Relaxed structures from a DFT study of a Si dangling bond (backed by three C) near the interface of Al2O3 on 4H-SiC(0001)

They can include metastable forms and reference structures, such as a clean host or a free molecule. Learned potentials proposed many of the starting structures, and made any amorphous part.

A reaction's end (Al50C75H5O81Si75, charge +1), relaxed in HSE06:
286
Lattice="11.0974 0 0 -0.4268 11.0892 0 0.2194 0.2714 24.2736" pbc="T T T"
C 8.164 0.791 0.128
C 10.312 3.076 0.228
C 7.301 3.74 0.219
C 4.27 4.432 0.185
C 6.472 6.65 0.231
C 0.424 8.202 0.211
C 5.574 9.62 0.189
C 0.044 0.083 0.291
C 5.162 1.512 0.324
C 3.417 7.51 0.284
C 8.666 8.906 0.256
C 2.577 10.473 0.277
C 2.203 2.331 0.374
C 1.277 5.229 0.37
C 9.447 5.972 0.433
Si 6.472 0.259 0.808
Si 8.594 2.515 0.795
Si 5.595 3.265 0.849
Si 4.726 6.185 0.771
Si 6.882 8.395 0.795
Si 0.447 1.834 0.882
Si 7.718 5.443 0.908
Si 1.69 7.009 0.869
Si 3.908 9.204 0.907
Si 0.862 9.893 0.885
Si 8.988 10.675 0.857
Si 3.478 1.067 0.988
Si 2.623 4.05 1.004
Si 9.901 7.694 0.99
Si 10.693 4.734 1.058
C 6.458 0.293 2.73
C 8.588 2.52 2.73
C 4.725 6.222 2.713
C 6.895 8.434 2.719
C 3.461 1.055 2.832
C 0.48 1.799 2.779
C 5.592 3.267 2.757
C 7.72 5.468 2.796
C 1.739 6.963 2.779
C 9.869 7.702 2.848
C 3.879 9.201 2.783
C 0.904 9.921 2.779
C 9.011 10.664 2.758
C 2.606 4.022 2.853
C 10.705 4.737 2.89
Si 1.744 0.554 3.415
Si 9.858 1.3 3.39
Si 6.881 2.025 3.363
Si 3.901 2.786 3.433
Si 8.983 4.233 3.435
Si 6.006 4.994 3.389
Si 3.036 5.757 3.416
Si 8.148 7.2 3.407
Si 5.175 7.945 3.357
Si 2.176 8.687 3.409
Si 10.289 9.438 3.414
Si 7.305 10.158 3.375
Si 4.333 10.908 3.412
Si 0.898 3.507 3.458
Si 0.049 6.475 3.459
C 1.75 0.554 5.306
C 9.861 1.303 5.293
C 6.874 2.03 5.274
C 3.893 2.777 5.319
C 0.901 3.508 5.335
C 8.993 4.249 5.329
C 6.01 4.997 5.295
C 3.037 5.742 5.315
C 0.048 6.471 5.336
C 8.148 7.21 5.305
C 5.168 7.947 5.275
C 2.179 8.685 5.305
C 10.29 9.438 5.304
C 7.301 10.161 5.282
C 4.318 10.906 5.3
Si 6.451 0.307 5.904
Si 3.46 1.047 5.92
Si 0.471 1.782 5.931
Si 8.57 2.522 5.922
Si 5.604 3.268 5.913
Si 2.61 4.01 5.931
Si 10.711 4.742 5.94
Si 7.714 5.491 5.928
Si 4.744 6.231 5.922
Si 1.754 6.964 5.939
Si 9.86 7.71 5.919
Si 6.869 8.441 5.911
Si 3.889 9.18 5.913
Si 0.902 9.917 5.925
Si 9.006 10.667 5.909
C 6.443 0.306 7.793
C 3.46 1.048 7.806
C 0.476 1.78 7.816
C 8.567 2.526 7.813
C 5.608 3.273 7.804
C 2.608 4.006 7.819
C 10.711 4.74 7.825
C 7.718 5.504 7.837
C 4.744 6.231 7.834
C 1.751 6.952 7.825
C 9.861 7.712 7.801
C 6.867 8.447 7.818
C 3.884 9.182 7.814
C 0.906 9.908 7.812
C 9.005 10.67 7.797
Si 8.138 0.797 8.431
Si 5.171 1.545 8.416
Si 2.187 2.277 8.441
Si 10.28 3.005 8.431
Si 4.317 4.487 8.426
Si 9.441 5.993 8.438
Si 6.442 6.737 8.441
Si 3.448 7.462 8.443
Si 0.471 8.183 8.443
Si 8.586 8.947 8.416
Si 5.587 9.682 8.438
Si 2.605 10.419 8.447
Si 10.724 11.138 8.427
Si 7.306 3.775 8.455
Si 1.323 5.226 8.457
C 8.119 0.783 10.328
C 5.171 1.556 10.289
C 10.27 2.985 10.311
C 4.309 4.458 10.32
C 9.461 6.004 10.308
C 3.437 7.452 10.338
C 0.476 8.165 10.336
C 8.599 8.957 10.296
C 5.58 9.676 10.344
C 10.736 11.12 10.311
C 2.194 2.274 10.353
C 7.321 3.787 10.373
C 1.323 5.204 10.368
C 6.446 6.683 10.402
C 2.61 10.422 10.354
Si 0.474 1.762 10.897
Si 8.561 2.496 10.902
Si 5.619 3.258 10.928
Si 10.686 4.718 10.94
Si 4.651 6.17 10.906
Si 9.018 10.682 10.901
Si 6.4 0.32 10.972
Si 3.486 1.064 10.958
Si 2.606 3.987 10.953
Si 7.831 5.491 11.029
Si 1.732 6.924 10.969
Si 9.863 7.722 10.959
Si 6.928 8.579 10.967
Si 3.874 9.172 10.958
Si 0.908 9.879 10.952
H 6.354 6.965 11.499
H 0.497 1.718 12.371
H 4.693 6.177 12.397
O 10.533 4.659 12.518
O 6.916 8.293 12.55
O 9.074 10.732 12.532
O 6.181 0.347 12.598
O 3.637 1.155 12.631
O 8.444 2.432 12.56
O 5.609 3.192 12.594
O 2.781 4.015 12.628
O 7.95 5.755 12.637
O 1.828 6.879 12.625
O 9.74 7.9 12.604
O 3.786 9.26 12.601
O 0.885 9.664 12.591
Al 4.252 10.829 13.478
Al 4.018 2.893 13.565
Al 8.127 7.435 13.556
Al 9.391 4.052 13.699
Al 1.99 8.472 13.692
Al 10.179 9.427 13.695
Al 9.571 1.024 13.758
Al 6.912 2.355 13.755
Al 2.553 5.402 13.954
O 10.352 2.587 14.139
O 10.496 11.105 14.396
O 7.962 1.02 14.599
O 5.146 1.939 14.631
O 7.754 3.771 14.572
O 8.691 8.909 14.601
O 2.714 10.127 14.584
O 3.936 4.38 14.732
O 2.87 7.068 14.724
O 0.466 8.748 14.777
O 2.046 1.675 14.877
Al 1.103 11.054 14.886
O 1.264 4.538 14.962
Al 0.72 2.788 15.078
O 9.779 5.199 15.058
O 5.153 10.457 15.126
O 7.643 6.815 15.222
Al 7.959 5.132 15.726
Al 6.682 11.18 15.781
Al 0.144 5.479 15.995
Al 3.823 9.611 16.061
Al 4.743 1.381 16.25
Al 8.153 8.384 16.221
Al 4.447 4.388 16.423
Al 2.84 7.159 16.487
O 10.966 2.384 16.642
O 0.977 6.884 16.626
Al 0.376 8.612 16.613
O 0.586 10.681 16.62
O 6.239 4.367 16.747
O 4.527 8.003 16.819
O 2.307 8.881 16.834
O 6.404 1.383 16.887
O 7.367 10.011 16.892
O 3.471 11.118 17.008
O 4.054 2.772 17.141
O 9.706 8.459 17.146
O 8.894 5.069 17.317
O 3.255 5.529 17.263
Al 0.24 0.946 17.588
O 0.353 4.696 17.643
Al 6.854 2.943 17.703
O 7.29 7.443 17.7
Al 10.044 3.565 17.761
Al 1.926 10.439 17.852
O 8.536 2.626 18.093
Al 5.629 7.78 18.201
O 1.857 1.089 18.384
Al 1.885 5.164 18.422
Al 8.639 6.479 18.362
O 9.659 11.215 18.547
Al 3.282 2.111 18.588
O 0.582 9.062 18.619
Al 7.126 10.309 18.682
O 5.547 9.48 18.885
Al 9.898 9.073 18.981
O 10.645 2.598 19.231
O 2.377 3.55 19.21
O 2.708 9.977 19.334
Al 9.15 1.451 19.404
O 6.162 3.461 19.36
O 9.816 7.241 19.42
O 7.374 0.809 19.544
O 4.604 1.182 19.482
O 5.359 6.461 19.514
O 8.189 9.3 19.613
O 1.697 6.43 19.684
Al 4.311 10.461 19.68
O 8.13 5.514 19.765
Al 1.78 8.42 19.842
Al 6.474 5.119 19.951
Al 1.012 2.837 20.128
Al 5.913 2.053 20.461
O 3.369 8.121 20.627
Al 9.428 6.294 20.927
O 10.202 9.695 20.965
O 1.516 1.367 21.056
Al 4.426 6.887 21.061
O 9.614 1.155 21.205
O 0.674 4.18 21.199
Al 1.504 5.812 21.431
Al 8.51 9.187 21.414
O 4.504 10.32 21.443
Al 11.151 0.259 21.501
O 1.364 9.101 21.523
O 4.417 2.554 21.612
O 3.421 5.469 21.61
O 11.023 6.846 21.734
O 8.277 7.399 21.715
O 7.202 2.339 21.792
O 6.443 5.146 21.785
O 5.722 7.872 21.861
O 9.243 4.699 22.02
O 7.26 10.358 21.973
Al 2.984 1.441 22.139
Al 3.022 9.326 22.052
Al 8.254 0.941 22.383
Al 7.655 3.958 22.524
Al -0.014 8.53 22.528
Al 5.744 9.591 22.495
Al 3.939 4.065 22.625
Al 6.882 6.784 22.575
Al 10.835 4.22 22.742
O 3.528 8.059 23.149
O 9.351 9.142 23.133
O 2.757 10.962 23.053
O 0.377 0.339 23.153
O 2.61 2.815 23.194
O 1.222 5.264 23.232
H 5.357 1.78 23.504
H 9.717 6.29 23.619

A reaction's end (Al50C75H5O81Si75, charge +1), relaxed in HSE06:
286
Lattice="11.0974 0 0 -0.4268 11.0892 0 0.2194 0.2714 24.2736" pbc="T T T"
C 8.167 0.79 0.126
C 10.316 3.076 0.227
C 7.304 3.74 0.217
C 4.273 4.432 0.183
C 6.475 6.649 0.23
C 0.427 8.202 0.209
C 5.576 9.62 0.187
C 0.047 0.083 0.29
C 5.165 1.512 0.322
C 3.42 7.51 0.283
C 8.669 8.906 0.254
C 2.579 10.473 0.277
C 2.206 2.331 0.374
C 1.281 5.229 0.368
C 9.451 5.972 0.431
Si 6.475 0.259 0.806
Si 8.597 2.514 0.793
Si 5.598 3.264 0.847
Si 4.729 6.185 0.77
Si 6.884 8.395 0.793
Si 0.45 1.834 0.883
Si 7.722 5.442 0.904
Si 1.693 7.009 0.867
Si 3.911 9.205 0.907
Si 0.865 9.893 0.885
Si 8.991 10.675 0.856
Si 3.481 1.066 0.987
Si 2.626 4.05 1.002
Si 9.905 7.694 0.988
Si 10.697 4.734 1.055
C 6.461 0.294 2.728
C 8.593 2.517 2.727
C 4.728 6.222 2.71
C 6.899 8.435 2.716
C 3.465 1.055 2.832
C 0.484 1.799 2.78
C 5.596 3.266 2.755
C 7.725 5.467 2.792
C 1.742 6.964 2.777
C 9.875 7.703 2.845
C 3.883 9.202 2.783
C 0.907 9.921 2.779
C 9.016 10.664 2.756
C 2.61 4.022 2.851
C 10.711 4.738 2.887
Si 1.749 0.554 3.416
Si 9.863 1.299 3.39
Si 6.886 2.025 3.361
Si 3.906 2.786 3.432
Si 8.99 4.23 3.428
Si 6.011 4.994 3.384
Si 3.039 5.757 3.412
Si 8.154 7.201 3.402
Si 5.179 7.946 3.354
Si 2.179 8.688 3.408
Si 10.293 9.438 3.415
Si 7.31 10.16 3.372
Si 4.338 10.909 3.411
Si 0.903 3.507 3.458
Si 0.053 6.475 3.458
C 1.755 0.555 5.308
C 9.867 1.301 5.294
C 6.879 2.03 5.274
C 3.898 2.778 5.318
C 0.908 3.508 5.336
C 9.004 4.243 5.316
C 6.016 4.997 5.289
C 3.04 5.742 5.311
C 0.053 6.471 5.337
C 8.155 7.21 5.297
C 5.173 7.949 5.271
C 2.184 8.687 5.305
C 10.295 9.439 5.305
C 7.307 10.165 5.275
C 4.323 10.908 5.301
Si 6.458 0.306 5.906
Si 3.465 1.048 5.921
Si 0.476 1.782 5.934
Si 8.577 2.521 5.921
Si 5.61 3.269 5.909
Si 2.615 4.011 5.929
Si 10.716 4.741 5.939
Si 7.729 5.485 5.91
Si 4.747 6.231 5.91
Si 1.758 6.966 5.936
Si 9.863 7.712 5.921
Si 6.878 8.446 5.902
Si 3.895 9.182 5.911
Si 0.905 9.919 5.927
Si 9.01 10.666 5.913
C 6.449 0.305 7.795
C 3.465 1.051 7.809
C 0.482 1.782 7.821
C 8.573 2.525 7.813
C 5.615 3.273 7.805
C 2.614 4.008 7.824
C 10.719 4.741 7.824
C 7.742 5.49 7.796
C 4.75 6.232 7.824
C 1.756 6.956 7.828
C 9.865 7.714 7.803
C 6.876 8.452 7.794
C 3.891 9.187 7.814
C 0.91 9.911 7.815
C 9.009 10.668 7.802
Si 8.143 0.797 8.435
Si 5.178 1.543 8.42
Si 2.192 2.279 8.446
Si 10.284 3.007 8.433
Si 7.318 3.782 8.449
Si 4.325 4.484 8.407
Si 9.445 5.994 8.437
Si 6.487 6.728 8.406
Si 3.451 7.474 8.42
Si 0.471 8.187 8.447
Si 8.583 8.944 8.431
Si 5.601 9.676 8.447
Si 2.608 10.424 8.449
Si 10.725 11.139 8.434
Si 1.326 5.229 8.458
C 8.121 0.792 10.331
C 5.177 1.564 10.293
C 10.272 2.992 10.313
C 4.329 4.493 10.344
C 9.456 6.01 10.309
C 6.486 6.724 10.309
C 0.483 8.168 10.342
C 8.573 8.947 10.312
C 10.732 11.122 10.319
C 2.203 2.291 10.358
C 7.323 3.808 10.368
C 1.323 5.213 10.368
C 3.452 7.461 10.356
C 5.591 9.67 10.352
C 2.611 10.431 10.357
Si 4.776 6.239 10.6
Si 0.474 1.768 10.9
Si 8.559 2.509 10.899
Si 5.637 3.263 10.929
Si 10.677 4.728 10.942
Si 9.001 10.667 10.906
Si 6.409 0.31 10.975
Si 3.491 1.074 10.959
Si 2.607 4.011 10.957
Si 7.795 5.544 11.025
Si 1.734 6.923 10.974
Si 9.854 7.73 10.958
Si 6.879 8.451 10.987
Si 3.89 9.198 10.957
Si 0.907 9.885 10.957
H 0.504 1.728 12.374
O 10.546 4.664 12.522
O 9.069 10.736 12.538
O 6.181 0.365 12.603
O 3.635 1.163 12.633
O 8.434 2.449 12.558
O 5.6 3.21 12.597
O 2.79 4.04 12.631
O 7.951 5.744 12.642
O 1.841 6.882 12.627
O 9.734 7.903 12.608
O 6.875 8.27 12.581
O 3.795 9.263 12.601
O 0.889 9.668 12.595
H 4.956 5.909 12.691
H 5.013 6.673 12.715
Al 4.256 10.833 13.481
Al 4.007 2.888 13.57
Al 8.103 7.434 13.551
Al 9.37 4.066 13.681
Al 1.973 8.478 13.697
Al 10.159 9.428 13.697
Al 9.565 1.026 13.758
Al 6.907 2.354 13.754
Al 2.517 5.395 13.978
O 10.335 2.594 14.135
O 10.487 11.108 14.401
O 7.957 1.022 14.6
O 5.138 1.941 14.633
O 7.739 3.772 14.576
O 8.679 8.909 14.607
O 2.708 10.126 14.584
O 3.926 4.385 14.736
O 2.862 7.063 14.728
O 0.454 8.75 14.778
O 2.033 1.679 14.868
Al 1.095 11.054 14.884
O 1.245 4.534 14.975
Al 0.699 2.784 15.077
O 9.765 5.203 15.053
O 5.147 10.461 15.13
O 7.628 6.814 15.226
Al 7.956 5.134 15.725
Al 6.681 11.179 15.782
Al 0.121 5.479 16.006
Al 3.816 9.611 16.063
Al 8.144 8.381 16.221
Al 4.742 1.377 16.252
Al 4.44 4.386 16.43
Al 2.831 7.158 16.492
O 10.954 2.381 16.643
O 0.966 6.882 16.626
Al 0.366 8.612 16.613
O 0.581 10.682 16.62
O 6.23 4.367 16.755
O 4.519 8.002 16.82
O 2.299 8.88 16.833
O 6.402 1.383 16.889
O 7.361 10.01 16.895
O 3.464 11.118 17.009
O 4.047 2.768 17.14
O 9.698 8.456 17.149
O 8.895 5.071 17.316
O 3.247 5.528 17.265
Al 0.233 0.945 17.591
O 0.345 4.694 17.649
Al 6.849 2.943 17.706
O 7.284 7.442 17.703
Al 10.037 3.562 17.766
Al 1.919 10.437 17.852
O 8.53 2.628 18.101
Al 5.623 7.779 18.202
O 1.851 1.087 18.385
Al 1.879 5.161 18.425
Al 8.636 6.481 18.363
O 9.651 11.211 18.547
Al 3.277 2.107 18.589
O 0.577 9.062 18.618
Al 7.121 10.306 18.684
O 5.541 9.477 18.885
Al 9.893 9.074 18.982
O 10.644 2.59 19.23
O 2.374 3.548 19.21
O 2.705 9.974 19.333
Al 9.145 1.447 19.407
O 6.157 3.46 19.363
O 9.815 7.241 19.421
O 7.369 0.806 19.546
O 4.6 1.18 19.482
O 5.355 6.459 19.514
O 8.183 9.296 19.615
O 1.694 6.43 19.683
Al 4.307 10.459 19.679
O 8.127 5.513 19.765
Al 1.776 8.419 19.842
Al 6.471 5.117 19.95
Al 1.01 2.833 20.128
Al 5.911 2.051 20.462
O 3.364 8.119 20.628
Al 9.427 6.293 20.926
O 10.2 9.695 20.962
O 1.516 1.365 21.056
Al 4.423 6.886 21.062
O 9.613 1.152 21.205
O 0.673 4.179 21.197
Al 1.504 5.811 21.43
Al 8.509 9.185 21.415
O 4.502 10.318 21.442
Al 11.151 0.257 21.502
O 1.362 9.104 21.523
O 4.417 2.552 21.612
O 3.42 5.467 21.609
O 11.023 6.846 21.733
O 8.277 7.398 21.716
O 7.202 2.338 21.791
O 6.442 5.144 21.785
O 5.722 7.871 21.86
O 9.243 4.698 22.018
O 7.259 10.356 21.973
Al 2.983 1.44 22.14
Al 3.02 9.326 22.052
Al 8.253 0.939 22.383
Al 7.655 3.957 22.522
Al -0.013 8.529 22.529
Al 5.743 9.59 22.494
Al 3.94 4.064 22.624
Al 6.882 6.782 22.573
Al 10.835 4.219 22.742
O 3.529 8.059 23.148
O 9.353 9.143 23.131
O 2.758 10.962 23.053
O 0.38 0.341 23.152
O 2.61 2.815 23.194
O 1.223 5.264 23.23
H 5.358 1.78 23.502
H 9.721 6.291 23.616
